Relaxed surfaces of Hf2Ni (I4/mcm)

Miller indices refer to the conventional cell with roughly a = 6.4 Å, c = 5.2 Å. A slab's termination, or an adsorbate's site, needn't be the most stable one. Unless it was free, the lattice is the bulk crystal's, which may come from another functional.

A (211) slab (20 Hf and 10 Ni atoms), relaxed in r2SCAN:
30
Lattice="5.2123 0 0 1.2773 8.1473 0 0 0 26.2666" pbc="T T F"
Ni 1.921 7.268 7.628
Hf 4.603 3.42 7.942
Hf 1.917 1.41 8.183
Hf 4.517 6.787 8.185
Ni 4.447 1.002 8.618
Hf 1.907 4.704 8.684
Ni 3.203 2.832 9.992
Hf 1.924 7.277 10.147
Hf 4.561 5.178 10.578
Hf 0.603 2.397 10.651
Hf 3.219 0.316 11.003
Ni 1.953 4.734 11.296
Ni 5.852 6.604 12.522
Hf 3.255 2.844 12.708
Hf 0.604 0.741 13.112
Hf 3.262 6.184 13.155
Hf 5.824 4.081 13.559
Ni 3.226 0.321 13.744
Ni 1.913 2.19 14.971
Hf 5.859 6.609 15.264
Hf 3.263 4.527 15.616
Hf 4.518 1.746 15.689
Hf 3.22 7.795 16.12
Ni 0.664 4.092 16.275
Hf 1.959 2.221 17.583
Ni 4.632 5.922 17.649
Hf 4.561 0.137 18.082
Hf 1.949 5.514 18.084
Hf 4.476 3.504 18.324
Ni 3.222 7.804 18.639

A (101) slab (16 Hf and 8 Ni atoms), relaxed in r2SCAN:
24
Lattice="5.2123 0 0 1.3117 5.0446 0 0 0 29.8403" pbc="T T F"
Hf 2.083 4.341 7.601
Ni 1.997 1.595 7.909
Hf 4.654 2.222 8.23
Hf 4.572 4.865 9.532
Ni 0.616 0.475 9.82
Hf 1.962 2.849 10.167
Hf 4.544 2.189 11.537
Ni 5.863 4.53 11.898
Hf 1.94 0.196 12.236
Hf 1.953 2.842 13.564
Ni 4.556 3.523 13.908
Hf 4.568 0.83 14.255
Hf 1.922 0.158 15.586
Ni 3.246 2.509 15.932
Hf 5.848 3.191 16.276
Hf 4.55 0.792 17.605
Ni 1.938 1.502 17.942
Hf 3.257 3.843 18.304
Hf 5.839 3.183 19.674
Ni 0.661 0.513 20.02
Hf 3.23 1.167 20.309
Hf 3.147 3.811 21.61
Ni 5.805 4.437 21.931
Hf 0.506 1.691 22.24

A (110) slab (12 Hf and 6 Ni atoms), relaxed in r2SCAN with the first 6 atoms held:
18
Lattice="5.2295 0 0 2.6148 4.509 0 0 0 27.0394" pbc="T T F"
Hf 2.615 0.767 12.009
Hf 2.615 3.742 12.009
Hf 5.23 2.255 13.497
Ni 1.307 0 14.264
Ni 3.922 0 14.264
Hf 2.615 2.255 15.03
Hf 5.23 0.828 7.741
Hf 5.23 3.681 7.741
Hf 2.615 2.255 8.827
Ni 1.307 0 9.776
Ni 3.922 0 9.776
Hf 5.23 2.255 10.544
Hf 5.23 0.768 16.561
Hf 5.23 3.741 16.561
Hf 2.615 2.255 17.948
Ni 1.307 0 18.82
Ni 3.922 0 18.82
Hf 5.23 2.255 19.333

A (100) slab (40 Hf and 20 Ni atoms), relaxed in r2SCAN:
60
Lattice="5.2295 0 0 0 12.7535 0 0 0 30.9419" pbc="T T F"
Ni 1.307 12.745 7.682
Ni 3.922 12.745 7.682
Hf 2.615 2.144 8.663
Hf 0 4.294 8.7
Hf 2.615 8.447 8.701
Hf 0 10.597 8.665
Hf 0 0.957 9.662
Hf 2.615 5.334 9.699
Hf 0 7.41 9.7
Hf 2.615 11.783 9.664
Ni 1.3 3.168 10.602
Ni 3.929 3.168 10.602
Ni 1.314 9.576 10.606
Ni 3.915 9.576 10.606
Hf 0 5.361 11.711
Hf 2.615 7.386 11.711
Hf 2.615 1.035 11.809
Hf 0 11.706 11.811
Hf 0 2.177 12.8
Hf 2.615 4.234 12.79
Hf 0 8.511 12.797
Hf 2.615 10.57 12.805
Ni 1.308 6.374 13.881
Ni 3.922 6.374 13.881
Ni 1.306 12.752 13.909
Ni 3.923 12.752 13.909
Hf 2.615 2.161 14.918
Hf 0 4.262 14.914
Hf 2.615 8.484 14.925
Hf 0 10.59 14.925
Hf 0 1.081 16.017
Hf 2.615 5.303 16.028
Hf 0 7.404 16.024
Hf 2.615 11.728 16.017
Ni 1.309 9.567 17.033
Ni 3.921 9.567 17.033
Ni 1.307 3.191 17.061
Ni 3.923 3.191 17.061
Hf 2.615 1.054 18.145
Hf 2.615 7.388 18.142
Hf 0 11.748 18.137
Hf 0 5.331 18.152
Hf 0 8.53 19.133
Hf 2.615 10.612 19.131
Hf 0 2.179 19.231
Hf 2.615 4.204 19.231
Ni 1.314 6.397 20.34
Ni 3.915 6.397 20.34
Ni 1.3 12.743 20.336
Ni 3.929 12.743 20.336
Hf 2.615 2.155 21.242
Hf 0 4.231 21.242
Hf 2.615 8.608 21.28
Hf 0 10.535 21.278
Hf 0 1.119 22.241
Hf 2.615 5.272 22.242
Hf 0 7.421 22.279
Hf 2.615 11.721 22.277
Ni 1.307 9.573 23.26
Ni 3.922 9.573 23.26

A (312) slab (28 Hf and 14 Ni atoms), relaxed in r2SCAN:
42
Lattice="5.2123 0 0 -0.0344 12.7745 0 0 0 25.667" pbc="T T F"
Hf 3.405 2.8 7.702
Hf 0.759 4.851 7.792
Ni 0.713 2.357 8.176
Ni 3.27 8.805 8.175
Hf 0.646 8.22 8.602
Hf 3.283 6.063 8.712
Hf 1.965 0.234 9.147
Hf 4.53 10.95 9.127
Ni 1.847 10.444 9.473
Ni 4.529 3.958 9.667
Hf 4.494 1.298 10.237
Hf 1.95 3.396 10.227
Hf 0.698 6.177 10.63
Hf 3.28 8.323 10.639
Ni 0.585 11.984 11.189
Ni 3.286 5.603 11.266
Hf 0.638 9.335 11.729
Hf 3.197 11.431 11.746
Hf 1.897 1.308 12.325
Hf 4.568 3.487 12.316
Ni 1.979 7.219 12.801
Ni 4.511 0.77 12.866
Hf 4.593 6.681 13.342
Hf 1.921 4.502 13.351
Hf 3.258 9.332 13.921
Hf 0.605 11.429 13.938
Ni 3.204 2.386 14.401
Ni 0.658 8.78 14.478
Hf 0.58 1.812 15.037
Hf 3.175 12.441 15.028
Hf 4.539 4.593 15.44
Hf 1.995 6.692 15.43
Ni 1.961 4.032 16
Ni 4.608 10.32 16.194
Hf 4.525 7.756 16.52
Hf 1.925 9.814 16.54
Hf 3.206 1.926 16.955
Hf 0.597 12.544 17.064
Ni 0.564 5.632 17.491
Ni 3.185 11.959 17.492
Hf 0.518 3.139 17.875
Hf 3.084 5.19 17.965

A (310) slab (24 Hf and 12 Ni atoms), relaxed in r2SCAN:
36
Lattice="5.2295 0 0 2.6148 10.0825 0 0 0 25.7683" pbc="T T F"
Hf 2.615 6.117 7.627
Hf 2.615 9.953 7.737
Ni 1.192 3.978 7.779
Ni 4.038 3.978 7.779
Hf 2.615 1.761 8.277
Hf 5.23 8.395 8.304
Hf 5.23 5.749 9.495
Hf 5.23 2.507 9.566
Ni 1.321 0.043 9.831
Ni 3.908 0.043 9.831
Hf 2.615 7.653 10.012
Hf 2.615 4.397 10.16
Hf 2.615 1.792 11.496
Hf 5.23 8.394 11.526
Ni 3.912 6.087 11.902
Ni 6.547 6.087 11.902
Hf 5.23 0.327 12.184
Hf 5.23 3.748 12.197
Hf 2.615 4.318 13.571
Hf 2.615 7.739 13.585
Ni 1.297 1.979 13.866
Ni 3.933 1.979 13.866
Hf 5.23 9.755 14.243
Hf 5.23 6.274 14.272
Hf 5.23 3.669 15.608
Hf 5.23 0.413 15.756
Ni 3.936 8.023 15.938
Ni 6.523 8.023 15.938
Hf 2.615 5.559 16.203
Hf 2.615 2.317 16.273
Hf 5.23 6.305 17.492
Hf 5.23 9.753 17.465
Ni 1.423 4.088 17.989
Ni 3.806 4.088 17.989
Hf 2.615 8.195 18.031
Hf 5.23 1.949 18.141

A (332) slab (32 Hf and 16 Ni atoms), relaxed in r2SCAN:
48
Lattice="9.0479 0 0 0 9.0181 0 0 0 24.148" pbc="T T F"
Ni 7.871 4.622 7.612
Hf 6.353 6.764 7.587
Ni 7.871 8.905 7.612
Hf 3.495 5.353 7.721
Hf 0.41 6.764 7.653
Hf 3.495 8.174 7.721
Ni 5.579 0.106 8.726
Hf 7.171 2.255 8.718
Ni 5.579 4.403 8.726
Hf 4.097 2.255 8.827
Hf 1.109 0.7 8.908
Hf 1.109 3.809 8.908
Hf 7.866 5.279 10.037
Hf 7.866 8.248 10.037
Ni 3.383 0.054 10.131
Ni 3.383 4.455 10.131
Hf 1.876 6.764 10.08
Hf 4.917 6.764 10.135
Hf 8.606 2.255 11.301
Ni 1.111 0.005 11.447
Hf 5.666 0.757 11.415
Hf 5.666 3.752 11.415
Ni 1.111 4.504 11.447
Hf 2.623 2.255 11.474
Ni 7.937 4.514 12.701
Hf 3.382 5.266 12.733
Hf 6.425 6.764 12.674
Hf 3.382 8.261 12.733
Ni 7.937 9.013 12.701
Hf 0.441 6.764 12.847
Hf 4.13 2.255 14.013
Ni 5.665 4.563 14.017
Ni 5.665 8.964 14.017
Hf 1.182 0.77 14.111
Hf 7.172 2.255 14.068
Hf 1.182 3.739 14.111
Hf 7.938 5.209 15.239
Hf 7.938 8.318 15.239
Hf 4.951 6.764 15.321
Ni 3.469 4.615 15.422
Hf 1.877 6.764 15.43
Ni 3.469 8.912 15.422
Hf 5.553 0.844 16.427
Hf 5.553 3.665 16.427
Ni 1.177 0.113 16.536
Hf 8.638 2.255 16.495
Ni 1.177 4.396 16.536
Hf 2.695 2.255 16.561

A (001) slab (20 Hf and 10 Ni atoms), relaxed in r2SCAN with the first 12 atoms held:
30
Lattice="6.3767 0 0 0 6.3767 0 0 0 26.7664" pbc="T T F"
Ni 0 0 11.422
Ni 3.188 3.188 11.422
Hf 4.24 1.052 12.73
Hf 1.052 2.136 12.73
Hf 5.325 4.24 12.73
Hf 2.136 5.325 12.73
Ni 0 0 14.037
Ni 3.188 3.188 14.037
Hf 2.136 1.052 15.344
Hf 5.325 2.136 15.344
Hf 1.052 4.24 15.344
Hf 4.24 5.325 15.344
Hf 4.211 1.022 7.642
Hf 1.022 2.166 7.642
Hf 5.354 4.211 7.642
Hf 2.166 5.354 7.642
Ni 0 0 8.806
Ni 3.188 3.188 8.806
Hf 2.155 1.034 10.077
Hf 5.343 2.155 10.077
Hf 1.034 4.222 10.077
Hf 4.222 5.343 10.077
Ni 0 0 16.622
Ni 3.188 3.188 16.622
Hf 4.297 1.109 17.954
Hf 1.109 2.08 17.954
Hf 5.268 4.297 17.954
Hf 2.08 5.268 17.954
Ni 0 0 19.111
Ni 3.188 3.188 19.111

A (112) slab (20 Hf and 10 Ni atoms), relaxed in r2SCAN:
30
Lattice="5.2123 0 0 0 9.0181 0 0 0 25.5405" pbc="T T F"
Hf 1.942 2.255 7.701
Ni 0.707 0.071 8.308
Ni 0.707 4.438 8.308
Hf 3.389 5.149 8.315
Hf 3.389 8.379 8.315
Hf 4.506 2.255 9.103
Hf 0.701 6.764 9.626
Hf 1.928 0.758 10.502
Hf 1.928 3.751 10.502
Ni 4.542 4.555 10.535
Ni 4.542 8.972 10.535
Hf 3.221 6.764 11.185
Hf 4.571 2.255 12.054
Ni 3.245 4.524 12.77
Hf 0.639 5.303 12.77
Hf 0.639 8.224 12.77
Ni 3.245 9.003 12.77
Hf 1.918 2.255 13.486
Hf 3.268 6.764 14.356
Hf 4.562 0.758 15.039
Hf 4.562 3.751 15.039
Ni 1.948 4.555 15.006
Ni 1.948 8.972 15.006
Hf 0.577 6.764 15.915
Hf 1.983 2.255 16.437
Ni 0.57 0.071 17.232
Ni 0.57 4.438 17.232
Hf 3.101 5.149 17.225
Hf 3.101 8.379 17.225
Hf 4.548 2.255 17.84

A (321) slab (28 Hf and 14 Ni atoms), relaxed in r2SCAN with the first 15 atoms held:
42
Lattice="5.2123 0 0 -1.3461 12.1755 0 0 0 26.5852" pbc="T T F"
Hf 4.549 0.478 11.404
Ni 1.933 6.923 11.546
Hf 3.228 9.308 11.671
Hf -0.673 6.639 12.258
Ni 0.621 9.024 12.384
Hf 4.564 3.293 12.526
Hf 1.926 4.68 13.079
Ni -0.69 11.125 13.221
Hf 1.95 1.335 13.347
Hf 1.916 10.841 13.934
Ni 4.556 1.051 14.059
Hf 1.941 7.496 14.201
Hf -0.698 8.882 14.754
Ni 3.245 3.152 14.897
Hf 4.539 5.537 15.022
Hf 0.67 2.67 7.729
Hf 3.088 4.082 8.281
Ni 0.589 10.731 8.33
Hf 3.187 0.93 8.383
Ni 0.503 0.573 8.929
Hf 3.183 10.392 8.959
Hf 3.312 7.135 9.389
Hf 0.633 8.493 9.833
Ni 4.504 2.738 9.858
Hf 0.61 5.12 9.92
Hf 1.887 2.424 10.61
Ni 3.227 4.849 10.681
Hf 0.615 11.304 10.79
Hf 0.622 2.852 15.657
Ni 1.962 5.275 15.759
Hf -0.67 11.677 15.911
Hf 3.232 0.859 16.49
Hf 1.97 9.74 16.639
Ni 0.673 7.349 16.717
Hf 3.255 7.06 17.245
Hf 3.261 3.697 17.422
Ni -0.624 9.369 17.442
Hf 0.566 5.117 17.863
Hf 0.609 1.692 18.305
Ni 3.266 11.444 18.261
Hf 0.605 11.222 18.782
Ni 3.199 1.327 18.932

A (111) slab (28 Hf and 14 Ni atoms), relaxed in r2SCAN:
42
Lattice="8.2469 0 0 -3.3161 7.5508 0 0 0 26.9522" pbc="T T F"
Ni -0.851 5.875 7.768
Hf 4.944 4.763 7.957
Hf 1.724 5.193 8.505
Hf 3.361 7.538 8.533
Hf 3.318 0.522 8.899
Ni 3.193 3.196 9.145
Ni -2.511 7.092 9.152
Hf 0.778 2.168 9.478
Hf 5.706 2.519 10.09
Hf -0.924 5.043 10.062
Hf 4.11 5.364 10.651
Ni 7.438 0.6 10.885
Ni 1.536 4.273 10.88
Hf 1.601 7.033 11.137
Hf 3.262 2.33 11.752
Hf -1.663 7.406 11.757
Hf -0.022 2.706 12.357
Ni 5.761 1.633 12.623
Ni -0.036 5.396 12.635
Hf 5.713 4.343 12.913
Hf 2.463 4.693 13.47
Hf 4.083 7.189 13.482
Hf 0.832 7.539 14.04
Ni 4.1 2.698 14.329
Ni -1.665 6.486 14.317
Hf 1.636 1.625 14.596
Hf 6.599 2.001 15.2
Hf -0.038 4.476 15.196
Hf 4.945 4.849 15.816
Ni 0.079 0.058 16.072
Ni 2.423 3.731 16.068
Hf 2.436 6.518 16.301
Hf 4.156 1.812 16.862
Hf -0.778 6.838 16.89
Hf 0.837 2.163 17.474
Ni 6.668 1.135 17.807
Ni 0.809 4.79 17.8
Hf 6.544 3.809 18.053
Hf 3.185 4.344 18.419
Hf 4.821 6.688 18.447
Hf 1.601 7.119 18.995
Ni -0.851 6.007 19.185
